Relaxed surfaces of CaScCCl (P63mc)

Miller indices refer to the conventional cell with roughly a = 3.6 Å, c = 13.7 Å. A slab's termination, or an adsorbate's site, needn't be the most stable one. Unless it was free, the lattice is the bulk crystal's, which may come from another functional.

A (0001) slab (4 C, 4 Ca, 4 Cl and 4 Sc atoms), relaxed in r2SCAN with the first 6 atoms held:
16
Lattice="3.6252 0 0 0 6.279 0 0 0 28.8931" pbc="T T F"
Sc 0 0 11.828
Sc 1.813 3.14 11.828
Cl 0 0 14.447
Cl 1.813 3.14 14.447
Ca 0 2.093 16.339
Ca 1.813 5.233 16.339
Cl 0 6.237 7.58
Ca 1.813 0.987 9.381
Ca 0 4.231 9.449
C 0 2.101 10.925
C 1.813 5.227 10.958
C 0 4.173 17.777
C 1.813 1.049 17.929
Sc 1.813 3.216 18.731
Sc 0 6.149 18.86
Cl 1.813 5.061 20.598

A (10-10) slab (8 C, 8 Ca, 8 Cl and 8 Sc atoms), relaxed in r2SCAN:
32
Lattice="3.6252 0 0 0 13.8731 0 0 0 27.578" pbc="T T F"
Cl 0 12.188 7.082
Sc 0 9.919 8.29
Ca 1.813 0.173 8.391
C 1.813 8.847 8.808
Ca 0 7.044 9.518
C 0 1.318 9.726
Cl 1.813 5.031 10.34
Cl 1.813 11.827 10.355
Sc 1.813 2.26 10.6
Sc 1.813 9.284 10.977
Ca 0 13.667 11.585
C 0 8.307 11.772
C 1.813 1.323 12.744
Ca 1.813 6.69 12.778
Sc 0 2.176 13.666
Cl 0 11.733 13.747
Cl 0 4.796 13.831
Sc 0 9.112 13.912
C 1.813 8.26 14.834
Ca 1.813 13.627 14.8
C 0 1.371 15.806
Ca 0 6.731 15.993
Sc 1.813 2.347 16.601
Sc 1.813 9.197 16.978
Cl 1.813 4.89 17.223
Cl 1.813 11.968 17.238
C 0 8.255 17.852
Ca 0 0.107 18.06
C 1.813 1.91 18.77
Ca 1.813 7.11 19.187
Sc 0 2.983 19.288
Cl 0 5.251 20.496

A (0001) slab (2 C, 2 Ca, 2 Cl and 2 Sc atoms), relaxed in r2SCAN with the first 3 atoms held:
8
Lattice="3.6252 0 0 -1.8126 3.1395 0 0 0 26.2749" pbc="T T F"
C 0 2.093 10.969
Sc 0 0 11.828
Cl 0 0 14.447
Cl 0 0 7.581
Ca 1.813 1.047 9.205
Ca 0 2.093 16.274
C 1.813 1.047 17.891
Sc 0 0 18.72

A (21-30) slab (18 C, 18 Ca, 18 Cl and 18 Sc atoms), relaxed in r2SCAN:
72
Lattice="9.5914 0 0 0 13.8731 0 0 0 25.6996" pbc="T T F"
Cl 0.198 12.148 7.088
Ca 2.102 0.34 7.873
Sc 0.291 9.599 7.916
Cl 6.094 5.14 8.245
Ca 4.003 7.163 8.176
Cl 6.189 12.015 8.25
C 2.004 8.538 8.301
C 3.995 1.608 8.727
Sc 5.764 2.584 8.953
Ca 8.314 13.803 8.97
C 8.366 8.71 9.215
Sc 6.478 9.665 9.186
Ca 0.683 6.914 9.431
Cl 2.755 5.052 9.616
C 0.669 1.279 9.675
Cl 2.675 11.92 9.655
Sc 2.589 2.368 10.075
Sc 2.819 9.339 10.05
Ca 4.789 13.707 10.122
C 4.974 8.463 10.152
Ca 6.92 6.828 10.449
C 6.796 1.437 10.541
Cl 8.96 4.919 10.933
Sc 8.882 2.252 11.015
Cl 8.814 11.852 10.956
Sc 9.038 9.26 11.236
Ca 1.363 13.651 11.478
C 1.437 8.327 11.591
Ca 3.45 6.749 11.829
C 3.354 1.363 12.022
Cl 5.544 4.856 12.084
Sc 5.394 2.21 12.203
Cl 5.429 11.787 12.192
Sc 5.57 9.159 12.261
C 7.609 8.33 12.635
Ca 7.505 13.701 12.623
C 9.519 1.393 13.065
Ca 0.031 6.765 13.077
Sc 1.966 2.223 13.438
Cl 2.107 4.85 13.508
Sc 2.142 9.146 13.496
Cl 1.993 11.793 13.616
C 4.182 8.3 13.678
Ca 4.086 13.686 13.87
C 6.099 1.391 14.109
Ca 6.173 6.714 14.222
Sc 8.09 2.324 14.464
Cl 8.314 4.916 14.743
Sc 8.246 9.188 14.684
Cl 8.168 11.856 14.766
C 0.74 8.373 15.159
Ca 0.616 13.764 15.25
C 2.562 1.527 15.547
Sc 4.717 2.402 15.65
Ca 2.747 6.77 15.577
Sc 4.947 9.305 15.624
Cl 4.861 4.983 16.045
C 6.867 8.215 16.025
Cl 4.781 11.988 16.084
Ca 6.853 13.851 16.268
C 8.761 1.773 16.484
Sc 1.058 2.729 16.514
Ca 8.814 6.866 16.73
Sc 1.772 9.52 16.747
C 3.541 8.544 16.972
C 5.532 1.601 17.399
Ca 3.533 0.226 17.524
Cl 1.347 5.078 17.45
Cl 1.442 12.076 17.455
Sc 7.245 2.662 17.784
Ca 5.434 7.277 17.826
Cl 7.338 5.212 18.611

A (10-11) slab (8 C, 8 Ca, 8 Cl and 8 Sc atoms), relaxed in r2SCAN with the first 12 atoms held:
32
Lattice="3.6252 0 0 1.8126 14.2239 0 0 0 27.361" pbc="T T F"
Sc 1.813 8.395 11.618
C 1.813 0.33 11.939
Cl 1.813 10.949 12.196
C 3.625 7.326 12.449
Sc 3.625 0.937 13.149
Ca 1.813 5.567 13.124
Ca 3.625 12.563 13.634
Cl 3.625 3.49 13.727
Sc 3.625 7.702 14.68
C 1.813 13.861 15.001
Cl 3.625 10.256 15.258
C 1.813 6.633 15.511
Ca 1.813 0.3 7.537
Cl 3.625 11.776 8.653
Sc 3.625 9.233 8.813
C 3.625 0.964 9.018
C 1.813 8.225 9.408
Ca 3.625 6.35 9.977
Sc 1.813 1.67 10.17
Cl 1.813 4.326 10.438
Ca 1.813 13.266 10.514
Sc 1.813 0.278 16.12
Ca 3.625 4.849 16.227
Cl 1.813 2.753 16.918
Ca 1.813 11.763 16.997
Sc 1.813 7.046 17.78
C 3.625 13.503 18.075
C 3.625 5.838 18.401
Cl 1.813 9.492 18.441
Sc 3.625 0.033 18.954
Ca 1.813 4.366 19.346
Cl 3.625 2.253 20.231
